Relaxed structures: LaScNi2Sn2

Shear strain was applied to LaScNi2Sn2 between [11-20] and [0001]. The strain is the decrease of the right angle between them, in hundredths of a radian. Only the atoms relaxed in the strained cells.

LaScNi2Sn2 (P-3m1), relaxed in LDA (VASP):
{"group": "P-3m1", "cell": {"a": 4.377, "c": 7.172}, "sites": [["La", "1a", 0, 0, 0], ["Ni", "2d", "1/3", "2/3", 0.3304], ["Sc", "1b", 0, 0, 0.5], ["Sn", "2d", "1/3", "2/3", 0.7118]]}

LaScNi2Sn2 (P-3m1), relaxed in OFR2 (VASP):
{"group": "P-3m1", "cell": {"a": 4.417, "c": 7.269}, "sites": [["La", "1a", 0, 0, 0], ["Ni", "2d", "1/3", "2/3", 0.3311], ["Sc", "1b", 0, 0, 0.5], ["Sn", "2d", "1/3", "2/3", 0.712]]}

LaScNi2Sn2 (P-3m1), relaxed in HISS (our DFT code):
{"group": "P-3m1", "cell": {"a": 4.433, "c": 7.312}, "sites": [["La", "1a", 0, 0, 0], ["Ni", "2d", "1/3", "2/3", 0.3318], ["Sc", "1b", 0, 0, 0.5], ["Sn", "2d", "1/3", "2/3", 0.7069]]}

LaScNi2Sn2 (P-3m1), +0.75% shear strain between [11-20] and [0001], relaxed in r2SCAN (our DFT code):
{"group": "P-1", "cell": {"a": 4.444, "b": 4.444, "c": 7.345, "alpha": 90.21, "beta": 90.21, "gamma": 120.0}, "sites": [["La", "1a", 0, 0, 0], ["Ni", "2i", 0.3332, 0.6665, 0.3324], ["Sc", "1b", 0, 0, 0.5], ["Sn", "2i", 0.3339, 0.6673, 0.7102]]}

LaScNi2Sn2 (P-3m1), +0.75% shear strain between [11-20] and [0001], relaxed in PBEsol (our DFT code):
{"group": "P-1", "cell": {"a": 4.414, "b": 4.414, "c": 7.218, "alpha": 90.21, "beta": 90.21, "gamma": 120.0}, "sites": [["La", "1a", 0, 0, 0], ["Ni", "2i", 0.3333, 0.6666, 0.3294], ["Sc", "1b", 0, 0, 0.5], ["Sn", "2i", 0.3338, 0.6672, 0.7119]]}

LaScNi2Sn2 (P-3m1), +0.75% shear strain between [11-20] and [0001], relaxed in HSE06 (our DFT code):
{"group": "P-1", "cell": {"a": 4.445, "b": 4.445, "c": 7.323, "alpha": 90.21, "beta": 90.21, "gamma": 120.0}, "sites": [["La", "1a", 0, 0, 0], ["Ni", "2i", 0.3331, 0.6664, 0.3311], ["Sc", "1b", 0, 0, 0.5], ["Sn", "2i", 0.334, 0.6674, 0.7083]]}

LaScNi2Sn2 (P-3m1), +0.75% shear strain between [11-20] and [0001], relaxed in HISS (our DFT code):
{"group": "P-1", "cell": {"a": 4.434, "b": 4.434, "c": 7.312, "alpha": 90.21, "beta": 90.21, "gamma": 120.0}, "sites": [["La", "1a", 0, 0, 0], ["Ni", "2i", 0.333, 0.6664, 0.3318], ["Sc", "1b", 0, 0, 0.5], ["Sn", "2i", 0.334, 0.6674, 0.7069]]}

LaScNi2Sn2 (P-3m1), +1.5% shear strain between [11-20] and [0001], relaxed in r2SCAN (our DFT code):
{"group": "P-1", "cell": {"a": 4.444, "b": 4.444, "c": 7.345, "alpha": 90.43, "beta": 90.43, "gamma": 120.0}, "sites": [["La", "1a", 0, 0, 0], ["Ni", "2i", 0.333, 0.6663, 0.3324], ["Sc", "1b", 0, 0, 0.5], ["Sn", "2i", 0.3345, 0.6679, 0.7102]]}

LaScNi2Sn2 (P-3m1), +1.5% shear strain between [11-20] and [0001], relaxed in PBEsol (our DFT code):
{"group": "P-1", "cell": {"a": 4.414, "b": 4.414, "c": 7.218, "alpha": 90.43, "beta": 90.43, "gamma": 120.0}, "sites": [["La", "1a", 0, 0, 0], ["Ni", "2i", 0.3332, 0.6665, 0.3294], ["Sc", "1b", 0, 0, 0.5], ["Sn", "2i", 0.3343, 0.6677, 0.7118]]}

LaScNi2Sn2 (P-3m1), +1.5% shear strain between [11-20] and [0001], relaxed in HSE06 (our DFT code):
{"group": "P-1", "cell": {"a": 4.445, "b": 4.445, "c": 7.323, "alpha": 90.43, "beta": 90.43, "gamma": 120.0}, "sites": [["La", "1a", 0, 0, 0], ["Ni", "2i", 0.3328, 0.666, 0.3311], ["Sc", "1b", 0, 0, 0.5], ["Sn", "2i", 0.3347, 0.6681, 0.7083]]}

LaScNi2Sn2 (P-3m1), +1.5% shear strain between [11-20] and [0001], relaxed in HISS (our DFT code):
{"group": "P-1", "cell": {"a": 4.434, "b": 4.434, "c": 7.313, "alpha": 90.43, "beta": 90.43, "gamma": 120.0}, "sites": [["La", "1a", 0, 0, 0], ["Ni", "2i", 0.3328, 0.666, 0.3318], ["Sc", "1b", 0, 0, 0.5], ["Sn", "2i", 0.3347, 0.6681, 0.7069]]}

LaScNi2Sn2 (P-3m1), +2.25% shear strain between [11-20] and [0001], relaxed in r2SCAN (our DFT code):
{"group": "P-1", "cell": {"a": 4.444, "b": 4.444, "c": 7.345, "alpha": 90.64, "beta": 90.64, "gamma": 120.0}, "sites": [["La", "1a", 0, 0, 0], ["Ni", "2i", 0.3329, 0.666, 0.3324], ["Sc", "1b", 0, 0, 0.5], ["Sn", "2i", 0.335, 0.6686, 0.7101]]}

LaScNi2Sn2 (P-3m1), +2.25% shear strain between [11-20] and [0001], relaxed in PBEsol (our DFT code):
{"group": "P-1", "cell": {"a": 4.415, "b": 4.415, "c": 7.218, "alpha": 90.64, "beta": 90.64, "gamma": 120.0}, "sites": [["La", "1a", 0, 0, 0], ["Ni", "2i", 0.3332, 0.6664, 0.3294], ["Sc", "1b", 0, 0, 0.5], ["Sn", "2i", 0.3347, 0.6683, 0.7118]]}

LaScNi2Sn2 (P-3m1), +2.25% shear strain between [11-20] and [0001], relaxed in LDA (VASP):
{"group": "P-1", "cell": {"a": 4.377, "b": 4.377, "c": 7.173, "alpha": 90.64, "beta": 90.64, "gamma": 120.0}, "sites": [["La", "1a", 0, 0, 0], ["Ni", "2i", 0.3333, 0.6665, 0.3304], ["Sc", "1b", 0, 0, 0.5], ["Sn", "2i", 0.3346, 0.6682, 0.7117]]}

LaScNi2Sn2 (P-3m1), +2.25% shear strain between [11-20] and [0001], relaxed in OFR2 (VASP):
{"group": "P-1", "cell": {"a": 4.418, "b": 4.418, "c": 7.264, "alpha": 90.64, "beta": 90.64, "gamma": 120.0}, "sites": [["La", "1a", 0, 0, 0], ["Ni", "2i", 0.3327, 0.6659, 0.3305], ["Sc", "1b", 0, 0, 0.5], ["Sn", "2i", 0.335, 0.6687, 0.7119]]}

LaScNi2Sn2 (P-3m1), +2.25% shear strain between [11-20] and [0001], relaxed in HSE06 (our DFT code):
{"group": "P-1", "cell": {"a": 4.445, "b": 4.445, "c": 7.323, "alpha": 90.64, "beta": 90.64, "gamma": 120.0}, "sites": [["La", "1a", 0, 0, 0], ["Ni", "2i", 0.3325, 0.6657, 0.3312], ["Sc", "1b", 0, 0, 0.5], ["Sn", "2i", 0.3353, 0.6689, 0.7083]]}

LaScNi2Sn2 (P-3m1), +2.25% shear strain between [11-20] and [0001], relaxed in HISS (our DFT code):
{"group": "P-1", "cell": {"a": 4.434, "b": 4.434, "c": 7.313, "alpha": 90.64, "beta": 90.64, "gamma": 120.0}, "sites": [["La", "1a", 0, 0, 0], ["Ni", "2i", 0.3325, 0.6656, 0.3319], ["Sc", "1b", 0, 0, 0.5], ["Sn", "2i", 0.3353, 0.6689, 0.7069]]}
